Relaxed structures from a DFT study of a free-standing (210) film of 3 cation layers cut from brookite (Pbca) TiO2; indexed on a 9.2 × 5.4 × 5.1 Å cell, bare

They can include metastable forms, forms that only their symmetry keeps from distorting, and reference structures, such as a clean host or a free molecule. Many lattices were held, and may come from another functional. Learned potentials proposed many of the starting structures, and made any amorphous part.

A film (48 O and 24 Ti atoms), relaxed in r2SCAN+rVV10:
72
Lattice="5.1229 0 0 0 14.229 0 0 0 23.3" pbc="T T F"
O 2.835 0.767 6.976
O 1.732 4.244 7.026
O 4.833 7.881 6.977
O 0.814 11.358 7.026
O 4.199 3.339 7.565
O 3.47 10.454 7.566
O 2.396 6.816 7.725
O 0.151 13.93 7.725
Ti 4.292 1.437 7.829
Ti 3.377 8.551 7.83
Ti 3.144 4.992 7.879
Ti 4.525 12.106 7.879
Ti 1.866 0.222 8.443
O 4.943 5.614 8.393
Ti 0.681 7.336 8.444
O 2.726 12.728 8.392
O 0.953 1.968 8.54
Ti 0.715 3.833 8.484
O 1.593 9.082 8.541
Ti 1.831 10.947 8.484
O 3.482 1.155 9.37
O 2.363 4.5 9.414
O 4.188 8.27 9.37
O 0.183 11.615 9.414
O 4.908 3.728 10.415
O 2.762 10.843 10.415
O 0.937 7.097 10.453
O 1.61 14.212 10.452
O 3.516 6.241 11.198
O 4.155 13.356 11.198
Ti 3.225 0.844 11.295
Ti 3.313 4.372 11.262
Ti 4.447 7.959 11.296
Ti 4.358 11.486 11.262
O 2.356 2.591 11.387
O 0.192 9.706 11.387
O 4.918 1.421 11.912
O 2.754 8.535 11.913
Ti 0.663 3.167 12.004
Ti 1.797 6.755 12.038
Ti 1.885 10.282 12.005
Ti 0.752 13.869 12.038
O 1.594 4.886 12.103
O 0.954 12 12.102
O 4.172 4.029 12.847
O 3.499 11.143 12.848
O 2.347 0.284 12.885
O 0.202 7.399 12.885
O 0.922 2.857 13.929
O 2.746 6.627 13.886
O 1.628 9.972 13.931
O 4.927 13.742 13.886
Ti 3.279 0.18 14.815
O 3.516 2.045 14.758
Ti 4.395 7.294 14.816
O 4.156 9.16 14.76
Ti 4.429 3.791 14.856
O 0.167 5.513 14.907
Ti 3.244 10.905 14.857
O 2.383 12.628 14.907
Ti 1.966 6.135 15.422
Ti 0.584 13.25 15.421
Ti 1.732 2.575 15.47
Ti 0.818 9.691 15.472
O 2.714 4.311 15.575
O 4.959 11.426 15.575
O 1.64 0.673 15.735
O 0.911 7.788 15.735
O 0.276 3.246 16.323
O 3.378 6.883 16.274
O 2.274 10.361 16.324
O 4.296 13.998 16.273
